Relaxed surfaces of NbV3Mn6 (P4/mmm)

Miller indices refer to the conventional cell with roughly a = 3.0 Å, c = 15.3 Å. A slab's termination, or an adsorbate's site, needn't be the most stable one. Unless it was free, the lattice is the bulk crystal's, which may come from another functional.

A (001) slab (12 Mn, 2 Nb and 6 V atoms, net moment 0.7 μB), relaxed in r2SCAN with the first 14 atoms held:
20
Lattice="3.0212 0 0 0 3.0212 0 0 0 44.0723" pbc="T T F"
Mn 0 0 11.854
V 1.511 1.511 13.303
Mn 0 0 14.752
Mn 1.511 1.511 16.306
V 0 0 17.763
Mn 1.511 1.511 19.216
Nb 0 0 21.096
Mn 1.511 1.511 22.976
V 0 0 24.429
Mn 1.511 1.511 25.887
Mn 0 0 27.44
V 1.511 1.511 28.889
Mn 0 0 30.338
Mn 1.511 1.511 31.892
Mn 1.511 1.511 7.323
V 0 0 8.819
Mn 1.511 1.511 10.298
V 0 0 33.348
Mn 1.511 1.511 34.784
Nb 0 0 36.541

A (100) slab (48 Mn, 8 Nb and 24 V atoms, net moment 0.6 μB), relaxed in r2SCAN with the first 40 atoms held:
80
Lattice="3.0212 0 0 0 31.1722 0 0 0 25.3543" pbc="T T F"
Mn 1.511 1.88 10.411
Mn 1.511 4.79 10.411
V 1.511 7.793 10.411
Mn 1.511 10.796 10.411
Mn 1.511 13.706 10.411
Mn 1.511 17.466 10.411
Mn 1.511 20.377 10.411
V 1.511 23.379 10.411
Mn 1.511 26.382 10.411
Mn 1.511 29.292 10.411
Nb 0 0 11.922
V 0 3.333 11.922
Mn 0 6.344 11.922
Mn 0 9.242 11.922
V 0 12.253 11.922
Nb 0 15.586 11.922
V 0 18.919 11.922
Mn 0 21.93 11.922
Mn 0 24.828 11.922
V 0 27.839 11.922
Mn 1.511 1.88 13.432
Mn 1.511 4.79 13.432
V 1.511 7.793 13.432
Mn 1.511 10.796 13.432
Mn 1.511 13.706 13.432
Mn 1.511 17.466 13.432
Mn 1.511 20.377 13.432
V 1.511 23.379 13.432
Mn 1.511 26.382 13.432
Mn 1.511 29.292 13.432
Nb 0 0 14.943
V 0 3.333 14.943
Mn 0 6.344 14.943
Mn 0 9.242 14.943
V 0 12.253 14.943
Nb 0 15.586 14.943
V 0 18.919 14.943
Mn 0 21.93 14.943
Mn 0 24.828 14.943
V 0 27.839 14.943
Mn 1.511 4.701 7.333
Mn 1.511 10.885 7.333
Mn 1.511 20.287 7.333
Mn 1.511 26.471 7.333
Mn 1.511 1.715 7.447
V 1.511 7.793 7.436
Mn 1.511 13.872 7.447
Mn 1.511 17.299 7.448
V 1.511 23.379 7.437
Mn 1.511 29.459 7.448
V 0 3.3 8.849
Mn 0 6.355 8.834
Mn 0 9.231 8.834
V 0 12.286 8.849
V 0 18.885 8.849
Mn 0 21.941 8.835
Mn 0 24.818 8.835
V 0 27.873 8.849
Nb 0 0.003 9.068
Nb 0 15.583 9.068
Mn 1.511 1.913 16.421
Mn 1.511 13.673 16.421
Mn 1.511 17.499 16.412
Mn 1.511 29.26 16.412
Mn 1.511 4.752 16.517
V 1.511 7.793 16.53
Mn 1.511 10.834 16.517
Mn 1.511 20.337 16.52
V 1.511 23.379 16.531
Mn 1.511 26.421 16.52
Nb 0 15.602 17.664
Nb 0 31.157 17.664
V 0 3.209 17.913
V 0 12.377 17.913
V 0 18.78 17.904
V 0 27.978 17.904
Mn 0 6.328 18.022
Mn 0 9.258 18.022
Mn 0 21.915 18.025
Mn 0 24.843 18.025

A (101) slab (48 Mn, 8 Nb and 24 V atoms), relaxed in r2SCAN:
80
Lattice="3.0212 0 0 0 31.7525 0 0 0 26.0927" pbc="T T F"
Mn 0 9.733 7.307
Mn 0 25.609 7.307
Mn 1.511 1.948 7.607
Mn 1.511 17.824 7.607
Mn 1.511 4.895 7.959
V 0 12.815 8.039
Mn 1.511 20.772 7.959
V 0 28.691 8.039
V 1.511 7.964 8.527
V 1.511 23.84 8.527
Nb 0 15.83 8.905
Nb 0 31.706 8.905
Mn 1.511 10.965 9.065
Mn 1.511 26.842 9.065
V 0 3.244 9.24
V 0 19.12 9.24
Mn 0 6.226 9.734
Mn 0 22.102 9.734
Mn 1.511 13.715 9.795
Mn 1.511 29.591 9.795
Mn 0 9.054 10.25
Mn 0 24.931 10.25
Mn 1.511 1.597 10.57
Mn 1.511 17.473 10.57
V 0 11.991 10.906
V 0 27.867 10.906
Mn 1.511 4.446 11.011
Mn 1.511 20.322 11.011
V 1.511 7.353 11.531
V 1.511 23.229 11.531
Nb 0 15.285 11.649
Nb 0 31.161 11.649
Mn 1.511 10.259 12.066
Mn 1.511 26.136 12.066
V 0 2.755 12.25
V 0 18.631 12.25
Mn 1.511 13.09 12.656
Mn 1.511 28.966 12.656
Mn 0 5.682 12.785
Mn 0 21.558 12.785
Mn 0 8.47 13.307
Mn 0 24.346 13.307
Mn 1.511 1.061 13.437
Mn 1.511 16.937 13.437
V 0 11.397 13.843
V 0 27.273 13.843
Mn 1.511 3.892 14.027
Mn 1.511 19.768 14.027
Nb 0 14.743 14.444
Nb 0 30.619 14.444
V 1.511 6.799 14.562
V 1.511 22.675 14.562
Mn 1.511 9.706 15.082
Mn 1.511 25.582 15.082
V 0 2.161 15.187
V 0 18.037 15.187
Mn 1.511 12.555 15.522
Mn 1.511 28.431 15.522
Mn 0 5.097 15.843
Mn 0 20.973 15.843
Mn 1.511 0.436 16.298
Mn 1.511 16.312 16.298
Mn 0 7.926 16.359
Mn 0 23.802 16.359
V 0 10.908 16.852
V 0 26.784 16.852
Mn 1.511 3.186 17.028
Mn 1.511 19.062 17.028
Nb 0 14.198 17.188
Nb 0 30.074 17.188
V 1.511 6.188 17.565
V 1.511 22.064 17.565
V 0 1.336 18.053
Mn 1.511 9.256 18.134
V 0 17.212 18.053
Mn 1.511 25.132 18.134
Mn 1.511 12.203 18.486
Mn 1.511 28.08 18.486
Mn 0 4.419 18.786
Mn 0 20.295 18.786
